Relaxed surfaces of NiSO4 (Pnma)

Miller indices refer to the conventional cell with roughly a = 8.5 Å, b = 6.5 Å, c = 4.7 Å. A slab's termination, or an adsorbate's site, needn't be the most stable one. Unless it was free, the lattice is the bulk crystal's, which may come from another functional.

A (110) slab (8 Ni, 32 O and 8 S atoms), relaxed in r2SCAN+U:
48
Lattice="4.7343 0 0 0 10.7687 0 0 0 25.0142" pbc="T T F"
O 1.764 2.105 6.926
O 3.684 3.054 8.083
S 2.28 2.59 8.164
O 3.214 6.07 8.18
O 2.51 8.38 8.158
Ni 4.61 4.707 8.674
O 1.518 3.665 8.841
S 2.518 7.113 8.949
Ni 2.381 10.19 8.896
O 2.241 1.391 9.178
O 1.115 6.67 9.233
O 0.536 9.809 9.483
O 3.176 7.405 10.233
O 4.539 4.829 10.686
O 3.315 10.351 10.718
S 0.045 10.048 10.854
O 3.996 2.53 10.954
Ni 0.08 6.811 11.123
Ni 2.329 1.519 11.218
O 0.71 0.38 11.529
S 4.651 3.647 11.62
O 0.26 8.821 11.684
O 1.346 3.292 11.871
O 1.665 6.201 12.139
O 4.032 4.053 12.875
O 3.714 6.962 13.143
O 2.628 1.433 13.33
S 2.284 6.608 13.394
O 3.077 9.874 13.485
Ni 4.696 8.735 13.796
Ni 2.448 3.443 13.891
O 1.629 7.724 14.061
S 2.412 0.206 14.16
O 2.172 5.425 14.328
O 0.948 10.672 14.296
O 0.809 2.85 14.781
O 2.903 0.446 15.531
O 3.482 3.584 15.781
O 4.608 8.863 15.837
Ni 0.014 0.065 16.118
S 0.151 3.141 16.065
O 3.885 6.589 16.174
Ni 2.243 5.547 16.34
O 0.847 4.184 16.834
S 4.647 7.664 16.85
O 0.143 1.875 16.856
O 1.317 7.2 16.931
O 4.131 8.15 18.088

A (011) slab (12 Ni, 48 O and 12 S atoms), relaxed in r2SCAN+U:
72
Lattice="8.0475 0 0 0 8.58 0 0 0 25.6854" pbc="T T F"
O 4.75 5.575 6.907
O 0.606 7.408 6.92
O 2.585 5.619 8.029
O 6.528 7.543 8.017
Ni 2.181 7.803 8.046
S 4.079 5.885 8.111
S 7.856 6.97 8.083
O 7.835 5.516 8.266
O 4.021 7.436 8.369
O 2.209 1.169 8.452
O 6.015 3.026 8.522
Ni 1.315 4.505 9.121
O 4.651 5.328 9.335
O 0.589 7.544 9.281
Ni 5.406 8.531 9.276
S 6.708 2.741 9.732
O 2.751 3.119 9.714
S 2.708 1.614 9.766
O 6.835 1.221 9.86
O 0.047 3.213 9.865
O 4.078 1.184 10.047
O 2.086 5.426 10.82
Ni 0.035 0.041 10.897
O 1.841 1.117 10.87
O 5.951 3.265 10.95
Ni 4.053 4.262 10.859
O 6.133 7.477 10.902
O 7.929 5.377 11.761
O 3.922 7.535 11.82
S 1.246 5.845 11.985
S 5.276 7.028 12.042
O 5.187 5.526 12.076
O 1.191 7.351 12.072
O 3.402 3.17 12.393
O 7.424 1.072 12.476
Ni 6.643 4.219 12.709
Ni 2.646 8.509 12.976
O 1.864 5.362 13.209
O 5.887 7.46 13.293
O 4.101 1.236 13.609
S 4.013 2.738 13.643
O 0.049 3.061 13.613
S 8.043 1.555 13.701
O 1.36 1.087 13.924
O 5.367 3.245 13.865
O 3.337 7.555 14.736
O 3.155 3.187 14.783
Ni 1.206 4.331 14.788
O 7.448 5.407 14.816
Ni 5.235 8.552 14.826
O 7.203 1.136 14.865
O 5.21 5.474 15.638
O 2.454 5.511 15.825
O 1.194 7.503 15.821
S 6.58 5.904 15.92
S 2.581 7.032 15.953
O 6.537 7.409 15.972
O 4.637 1.038 16.35
O 0.652 3.254 16.404
Ni 3.882 4.241 16.409
Ni 7.973 0.215 16.565
O 7.079 5.46 17.233
O 3.273 7.316 17.163
O 5.268 3.146 17.316
O 1.453 1.226 17.42
S 5.209 1.595 17.574
S 1.432 2.68 17.602
Ni 7.107 3.513 17.64
O 6.703 1.329 17.657
O 2.76 3.254 17.668
O 4.538 1.285 18.778
O 0.635 3.118 18.766

A (021) slab (16 Ni, 64 O and 16 S atoms), relaxed in r2SCAN+U:
96
Lattice="8.58 0 0 0 11.4893 0 0 0 26.2346" pbc="T T F"
O 1.117 1.562 6.871
O 7.685 5.231 7.807
O 7.753 7.66 7.856
S 1.32 0.863 8.11
O 3.216 8.821 8.191
O 0.46 11.135 8.206
O 2.721 0.476 8.35
S 7.201 6.447 8.518
O 5.725 6.516 8.493
Ni 8.556 3.611 8.575
Ni 8.551 9.317 8.591
O 5.113 3.877 9.148
O 5.358 1.477 9.174
O 0.883 1.862 9.207
S 2.847 8.496 9.532
O 1.246 4.747 9.555
O 1.327 8.345 9.632
Ni 4.069 11.45 9.715
Ni 4.537 5.655 9.847
S 5.694 2.73 9.855
O 7.21 2.92 9.862
O 7.629 6.382 9.93
O 3.369 7.251 10.101
O 7.492 9.314 10.333
O 7.593 0.217 10.492
O 3.244 9.638 10.465
O 3.184 1.101 11.024
S 1.61 4.637 10.978
O 3.113 4.595 11.011
O 5.534 10.606 11.047
Ni 8.557 1.843 11.08
Ni 0.098 7.523 11.104
S 7.035 10.52 11.115
O 5.324 2.684 11.27
O 1.104 3.418 11.605
O 5.447 5.57 11.725
O 1.124 5.81 11.754
O 5.406 7.972 11.88
O 1.242 0.738 12.326
O 1.091 8.714 12.336
Ni 4.268 9.539 12.326
S 2.746 0.863 12.394
Ni 4.271 3.817 12.491
S 5.875 6.756 12.537
O 7.417 10.348 12.513
O 7.377 6.842 12.617
O 7.461 1.775 12.995
O 3.264 11.119 12.983
O 3.171 2.018 13.239
O 7.554 4.163 13.251
O 3.087 8.44 13.615
O 3.127 4.934 13.72
S 1.585 8.526 13.696
Ni 8.562 11.465 13.742
S 7.036 2.93 13.84
O 5.532 3.055 13.907
Ni 8.558 5.744 13.908
O 5.381 6.569 13.897
O 1.117 7.311 14.353
O 5.415 9.472 14.481
O 1.157 9.712 14.508
O 5.395 0.375 14.63
O 1.035 1.107 14.964
S 2.745 4.762 15.119
Ni 4.388 7.759 15.129
Ni 4.268 1.95 15.154
O 7.474 2.692 15.21
O 1.244 4.676 15.186
O 7.404 10.687 15.223
S 5.901 10.646 15.256
O 3.302 3.575 15.741
O 7.534 5.644 15.768
O 3.201 5.968 15.9
O 7.659 8.032 16.131
O 3.34 8.901 16.303
O 2.92 0.874 16.373
S 1.405 1.062 16.379
Ni 0.248 9.627 16.386
Ni 8.359 3.833 16.519
O 5.617 6.937 16.601
S 7.137 6.786 16.701
O 5.538 10.536 16.679
O 5.174 1.932 17.027
O 1.067 2.316 17.059
O 0.824 11.405 17.086
Ni 4.261 5.966 17.642
Ni 4.267 0.183 17.66
O 1.436 8.766 17.74
S 2.912 8.836 17.715
O 7.011 3.32 17.883
O 4.749 4.147 18.028
O 7.506 6.461 18.042
S 5.61 2.931 18.123
O 3.464 7.624 18.377
O 3.394 10.052 18.426
O 5.407 2.232 19.362

A (111) slab (12 Ni, 48 O and 12 S atoms), relaxed in r2SCAN+U with the first 28 atoms held:
72
Lattice="8.0475 0 0 2.7852 9.3954 0 0 0 24.4684" pbc="T T F"
O 8.677 7.489 10.388
Ni 4.024 3.918 10.486
Ni 5.416 8.615 10.486
O 7.418 0.346 10.584
O 2.092 4.952 10.827
O 3.394 2.313 11.462
O 4.07 0.045 11.717
O 7.931 4.551 11.688
O 6.116 6.891 11.692
S 8.033 0.261 11.905
O 4.14 9.153 11.903
O 5.216 4.605 12.027
S 9.3 4.889 12.062
Ni 6.655 3.138 12.234
Ni 8.047 7.835 12.234
S 4.009 1.387 12.407
O 8.094 1.671 12.442
S 5.277 6.014 12.564
O 3.907 6.518 12.566
O 5.379 1.724 12.78
O 9.24 6.23 12.752
O 9.979 8.78 12.776
O 1.868 3.963 13.007
O 3.17 1.324 13.641
O 5.892 5.929 13.884
Ni 1.239 2.358 13.982
Ni 2.631 7.055 13.982
O 7.418 8.181 14.08
O 1.385 2.232 7.13
O 4.829 6.736 7.398
O 3.656 1.536 7.471
O 6.032 3.755 7.853
Ni 5.119 0.51 7.965
S 2.39 1.976 8.113
O 2.655 6.052 8.21
O 9.126 8.345 8.159
O 6.744 1.502 8.352
O 7.974 6.193 8.493
S 4.037 6.469 8.551
Ni 0.07 0.01 8.796
S 6.662 2.98 8.862
O 2.728 3.221 8.9
Ni 9.405 4.738 8.889
S 8.179 7.523 9.029
O 6.924 8.378 8.981
O 1.923 0.896 9.081
O 8.033 3.331 9.24
O 3.892 7.8 9.375
O 4.635 5.534 9.522
O 5.857 2.905 10.147
O 7.41 3.32 14.356
O 0.661 0.683 15.032
O 5.18 2.979 15.107
O 3.366 5.437 15.118
O 4.287 7.865 15.29
S 7.899 8.119 15.447
O 2.436 3.107 15.472
O 9.371 7.817 15.472
Ni 3.816 1.698 15.581
S 6.525 3.34 15.584
Ni 5.259 6.107 15.718
O 5.129 0.176 15.986
S 4.166 9.17 16.012
S 2.594 4.521 16.12
Ni 7.016 0.467 16.156
O 6.472 4.651 16.223
O 9.327 5.047 16.3
O 7.079 7.28 16.284
O 2.665 0.31 16.399
O 7.04 2.371 16.577
O 3.481 4.354 17.246
O 3.271 9.063 17.171
